Relaxed surfaces of Zn3B2O6 (P-1)

Miller indices refer to the conventional cell with roughly a = 6.2 Å, b = 8.2 Å, c = 10.0 Å, alpha = 89.4°, beta = 89.2°, gamma = 74.2°. A slab's termination, or an adsorbate's site, needn't be the most stable one. Unless it was free, the lattice is the bulk crystal's, which may come from another functional.

A (110) slab (16 B, 48 O and 24 Zn atoms), relaxed in r2SCAN+rVV10:
88
Lattice="8.8037 0 0 -0.0025 10.0127 0 0 0 23.3839" pbc="T T F"
O 1.927 1.138 7.105
O 8.723 3.592 7.266
O 4.23 6.173 7.32
O 4.282 1.143 7.387
B 3.035 1.785 7.42
O 8.589 8.806 7.389
O 7.31 0.724 7.544
Zn 1.679 4.301 7.454
O 1.868 6.158 7.515
B 7.377 9.337 7.514
B 7.623 4.336 7.634
O 7.611 5.704 7.551
B 3.102 6.806 7.615
O 6.202 8.59 7.643
Zn 0.226 1.578 7.695
Zn 4.447 9.299 7.653
O 3.1 3.115 7.849
Zn 0.203 7.065 7.82
Zn 5.913 1.963 7.857
Zn 5.952 6.601 7.93
O 3.03 8.135 8.07
O 6.492 3.723 8.152
O 0.149 2.114 9.712
Zn 3.121 3.311 9.793
O 0.184 7.15 9.863
O 1.379 4.136 10.007
O 5.578 6.647 9.982
Zn 2.918 8.514 9.985
O 5.848 1.67 10.127
O 4.55 9.658 10.129
B 0.212 3.4 10.154
Zn 6.148 3.747 10.155
O 4.446 4.605 10.333
B 4.425 5.981 10.325
B 0.137 8.425 10.344
B 4.642 1.009 10.36
O 7.747 9.102 10.402
Zn 7.709 0.982 10.627
Zn 1.402 5.93 10.692
O 3.265 6.658 10.657
Zn 6.006 8.374 10.656
O 3.534 1.708 10.762
O 7.953 4.036 10.762
O 1.283 9.052 10.814
O 7.9 1.256 12.57
O 1.231 6.272 12.622
O 5.649 8.599 12.622
Zn 3.178 1.934 12.728
O 5.919 3.65 12.727
Zn 7.781 4.377 12.692
Zn 1.475 9.325 12.757
O 1.436 1.206 12.982
B 0.242 1.882 13.04
B 4.541 9.299 13.024
B 4.759 4.326 13.059
O 4.737 5.703 13.051
Zn 3.035 6.561 13.229
B 0.167 6.907 13.23
O 4.633 0.649 13.254
O 3.335 8.637 13.257
Zn 6.265 1.793 13.399
O 3.605 3.66 13.401
O 7.805 6.172 13.377
O 0.195 3.157 13.521
Zn 6.063 6.997 13.591
O 0.231 8.193 13.672
O 2.691 6.584 15.232
O 6.154 2.172 15.314
Zn 3.231 3.706 15.454
O 6.083 7.193 15.535
Zn 3.27 8.344 15.527
Zn 0.177 3.243 15.564
Zn 4.736 1.008 15.731
O 2.982 1.718 15.741
Zn 0.154 8.73 15.689
B 6.082 3.501 15.768
O 1.573 4.604 15.833
B 1.561 5.971 15.75
O 1.874 9.583 15.84
B 1.806 0.97 15.87
O 7.315 4.15 15.869
Zn 7.504 6.006 15.93
O 0.595 1.501 15.995
B 6.148 8.523 15.964
O 4.902 9.164 15.997
O 4.953 4.134 16.064
O 0.46 6.716 16.118
O 7.256 9.169 16.279

A (110) slab (16 B, 48 O and 24 Zn atoms), relaxed in r2SCAN+rVV10:
88
Lattice="8.8037 0 0 -0.0025 10.0127 0 0 0 23.3984" pbc="T T F"
O 0.235 2.158 7.003
O 0.132 7.181 7.14
Zn 2.93 3.297 7.349
O 1.334 4.201 7.338
O 4.382 4.552 7.349
B 0.168 3.433 7.366
B 4.453 5.952 7.544
B 0.149 8.442 7.547
O 4.667 9.63 7.486
O 5.886 1.682 7.568
O 3.264 6.66 7.604
O 7.769 9.167 7.575
B 4.715 0.98 7.663
Zn 6.005 3.64 7.728
O 5.664 6.493 7.691
Zn 7.773 1.022 7.768
Zn 1.404 6.037 7.834
Zn 3.11 8.572 7.795
O 7.847 4.082 7.865
Zn 6.147 8.277 7.927
O 3.528 1.65 7.989
O 1.298 9.104 8.035
O 7.931 1.276 9.812
Zn 7.814 4.432 9.772
O 5.892 3.684 9.908
O 1.353 6.313 9.866
Zn 3.209 1.853 9.984
O 5.748 8.609 9.968
Zn 1.409 9.389 9.972
O 3.346 8.668 10.105
B 4.597 9.301 10.2
O 1.443 1.247 10.344
B 0.247 1.925 10.268
O 4.653 0.643 10.45
B 4.738 4.311 10.371
O 7.861 6.197 10.441
B 0.232 6.901 10.402
O 4.664 5.671 10.464
Zn 6.252 1.753 10.58
O 0.207 3.232 10.676
Zn 3.066 6.736 10.654
O 3.659 3.552 10.763
Zn 6.119 6.924 10.77
O 0.268 8.179 10.917
O 6.108 2.227 12.481
Zn 0.257 3.482 12.628
O 2.717 6.854 12.635
Zn 3.31 3.669 12.745
O 6.169 7.174 12.723
Zn 0.124 8.653 12.818
O 1.713 4.735 12.934
O 1.723 9.763 12.949
B 6.144 3.505 12.996
O 7.319 4.208 12.957
B 1.638 6.094 13.028
B 6.13 8.48 13.131
O 4.934 9.159 13.054
B 1.779 1.105 13.198
O 3.03 1.738 13.294
Zn 4.967 1.016 13.426
O 0.628 1.796 13.43
Zn 3.167 8.553 13.414
O 5.023 4.092 13.532
O 0.484 6.722 13.49
Zn 7.366 5.973 13.626
O 7.249 9.13 13.586
O 5.079 1.302 15.363
O 2.848 8.756 15.409
Zn 0.23 2.129 15.471
O 7.333 6.324 15.534
Zn 3.266 1.834 15.604
Zn 4.972 4.369 15.564
Zn 7.407 9.384 15.63
O 0.712 3.913 15.707
Zn 0.371 6.765 15.671
B 1.661 9.426 15.735
O 7.41 1.238 15.824
O 3.112 3.745 15.794
O 0.49 8.723 15.83
O 1.709 0.775 15.912
B 6.227 1.964 15.851
B 1.923 4.453 15.854
O 1.994 5.854 16.049
B 6.209 6.972 16.032
Zn 3.446 7.109 16.049
O 5.042 6.205 16.061
O 6.244 3.225 16.258
O 6.141 8.248 16.395

A (001) slab (16 B, 48 O and 24 Zn atoms), relaxed in r2SCAN+rVV10:
88
Lattice="6.1946 0 0 2.2051 7.8479 0 0 0 32.9578" pbc="T T F"
O 3.722 0.618 7.229
O 1.917 5.701 7.321
O 2.578 3.423 7.397
Zn 1.087 2.318 7.594
B 4.852 7.78 7.762
O 1.405 0.512 8.014
B 2.388 4.679 8.01
Zn 3.998 2.304 8.079
Zn 7.123 7.026 8.103
O 5.137 6.515 8.172
O 5.728 3.114 8.38
O 2.716 4.737 9.378
B 6.076 3.308 9.716
Zn 4.373 5.673 9.664
O 5.236 0.02 9.868
Zn 0.92 0.551 10
O 3.639 1.794 9.998
O 0.832 2.488 10.278
O 5.538 4.325 10.441
B 4.426 0.854 10.611
Zn 2.586 3.297 10.665
O 4.181 7.131 10.957
O 4.482 0.796 11.989
Zn 6.073 4.764 12.224
B 4.242 7.133 12.328
O 3.035 3.596 12.496
O 1.655 5.499 12.589
O 1.218 0.15 13.027
O 5.055 6.249 12.993
Zn 7.695 7.386 13.031
Zn 4.224 2.272 13.22
B 2.568 4.672 13.205
O 5.897 3.247 13.435
O 2.973 4.885 14.501
Zn 1.748 0.893 14.72
B 6.297 3.375 14.741
O 3.643 1.494 14.883
Zn 4.724 5.732 14.895
O 7.285 7.426 14.967
O 6.791 2.278 15.4
O 6.187 4.582 15.396
B 4.437 0.619 15.603
Zn 1.639 5.667 15.665
O 4.171 7.235 15.989
O 4.549 0.77 16.969
Zn 0.886 2.338 17.293
B 4.283 7.386 17.355
O 2.533 3.423 17.562
O 1.928 5.727 17.558
O 1.435 0.578 17.991
Zn 3.996 2.273 18.063
O 5.077 6.511 18.074
B 2.423 4.63 18.217
Zn 6.972 7.112 18.238
O 5.746 3.12 18.457
O 2.822 4.757 19.523
Zn 4.496 5.732 19.738
B 6.151 3.333 19.753
O 5.296 0.007 19.931
Zn 1.024 0.619 19.927
O 3.665 1.755 19.965
O 0.87 2.506 20.369
O 5.684 4.408 20.462
B 4.477 0.871 20.63
Zn 2.646 3.24 20.734
O 4.238 7.209 20.969
O 4.538 0.873 22.001
Zn 6.134 4.707 22.293
B 4.293 7.15 22.346
O 3.182 3.679 22.517
O 1.693 5.516 22.68
O 5.081 6.211 22.959
Zn 7.8 7.454 22.958
O 1.279 0.137 23.09
B 2.643 4.697 23.242
Zn 4.347 2.331 23.294
O 6.003 3.268 23.58
O 2.992 4.89 24.578
O 3.583 1.49 24.785
Zn 1.597 0.979 24.854
B 6.331 3.326 24.948
Zn 4.722 5.701 24.879
O 7.315 7.493 24.944
B 3.868 0.225 25.195
Zn 7.632 5.687 25.364
O 6.802 2.304 25.636
O 6.142 4.582 25.561
O 4.997 7.387 25.729

A (110) slab (24 B, 72 O and 36 Zn atoms), relaxed in r2SCAN+rVV10 with the first 50 atoms held:
132
Lattice="8.8037 0 0 -0.0025 10.0127 0 0 0 28.905" pbc="T T F"
Zn 6.01 8.369 10.752
Zn 1.502 5.882 10.893
O 1.287 9.059 10.854
O 7.896 1.248 12.53
Zn 7.681 4.426 12.491
Zn 3.173 1.938 12.632
O 5.685 8.608 12.707
O 5.888 3.679 12.767
O 1.35 6.305 12.795
Zn 1.502 9.37 12.813
B 0.214 1.91 12.973
B 4.538 9.321 13.004
O 1.418 1.259 13.051
B 4.732 4.345 13.087
O 4.705 5.718 13.144
O 7.82 6.227 13.104
O 3.325 8.676 13.11
O 4.613 0.676 13.154
B 0.192 6.924 13.207
Zn 6.208 1.774 13.3
O 0.142 3.223 13.366
O 3.588 3.647 13.418
Zn 3.111 6.742 13.498
Zn 6.12 6.965 13.612
O 0.191 8.22 13.661
O 6.185 2.185 15.245
Zn 0.256 3.44 15.293
Zn 3.265 3.663 15.407
O 2.788 6.759 15.487
O 6.234 7.183 15.539
Zn 0.169 8.632 15.605
B 6.184 3.482 15.698
O 3.051 1.73 15.795
O 7.36 4.179 15.801
O 1.671 4.688 15.761
B 1.645 6.06 15.818
O 1.764 9.73 15.751
B 1.838 1.085 15.901
B 6.163 8.496 15.932
O 4.959 9.147 15.854
Zn 4.874 1.036 16.092
O 5.027 4.1 16.11
O 0.488 6.727 16.138
O 0.691 1.797 16.198
Zn 3.203 8.468 16.273
Zn 7.499 5.98 16.414
O 7.284 9.157 16.375
Zn 4.874 4.524 18.012
O 5.089 1.346 18.051
Zn 0.366 2.036 18.153
O 1.936 1.14 7.025
O 8.749 3.587 7.25
O 4.28 1.116 7.373
B 3.04 1.771 7.38
Zn 1.704 4.305 7.385
O 4.251 6.17 7.368
O 7.344 0.697 7.508
O 1.888 6.148 7.535
O 8.62 8.77 7.51
B 7.406 9.307 7.542
B 7.638 4.325 7.598
O 7.634 5.693 7.595
O 6.219 8.578 7.634
Zn 0.252 1.56 7.668
Zn 5.932 1.923 7.742
B 3.118 6.801 7.658
Zn 4.46 9.275 7.703
O 3.1 3.102 7.815
O 6.477 3.692 8.019
Zn 5.978 6.608 7.964
Zn 0.234 7.027 7.965
O 3.034 8.125 8.117
O 0.201 2.08 9.68
Zn 3.123 3.328 9.749
Zn 6.12 3.705 9.992
O 5.619 6.644 10.019
O 0.25 7.084 10
Zn 2.926 8.498 10.048
O 5.871 1.65 10.088
B 0.227 3.37 10.13
O 1.396 4.105 10.131
O 4.575 9.641 10.125
B 4.662 0.996 10.324
O 4.471 4.593 10.321
B 4.458 5.976 10.33
B 0.161 8.384 10.412
O 7.76 9.052 10.421
Zn 7.735 0.94 10.563
O 7.904 3.989 10.628
O 3.3 6.641 10.647
O 3.547 1.708 10.694
O 2.829 8.698 18.211
O 3.076 3.764 18.258
O 7.276 6.417 18.277
Zn 7.444 9.465 18.342
O 7.42 1.354 18.484
B 6.215 2.021 18.493
B 1.919 4.429 18.575
O 1.905 5.812 18.584
B 1.714 9.41 18.581
O 1.802 0.765 18.78
O 4.98 6.3 18.774
B 6.15 7.036 18.775
O 0.505 8.756 18.818
Zn 3.45 1.907 18.857
O 6.126 3.322 18.905
O 0.757 3.762 18.886
Zn 0.256 6.701 18.913
Zn 3.253 7.077 19.156
O 6.175 8.325 19.225
O 3.342 2.28 20.788
Zn 6.143 3.379 20.94
Zn 0.398 3.798 20.941
O 8.703 6.713 20.886
O 3.276 7.303 21.09
Zn 1.916 1.131 21.202
B 3.258 3.605 21.247
Zn 0.444 8.483 21.163
Zn 6.124 8.846 21.237
O 0.157 1.828 21.272
O 7.545 4.713 21.31
B 7.542 6.08 21.307
B 7.774 1.099 21.363
O 6.56 1.636 21.395
O 4.488 4.258 21.37
O 7.836 9.708 21.397
O 2.125 4.236 21.537
Zn 4.673 6.101 21.52
B 3.337 8.635 21.526
O 2.097 9.29 21.532
O 6.431 6.819 21.655
O 4.44 9.266 21.88
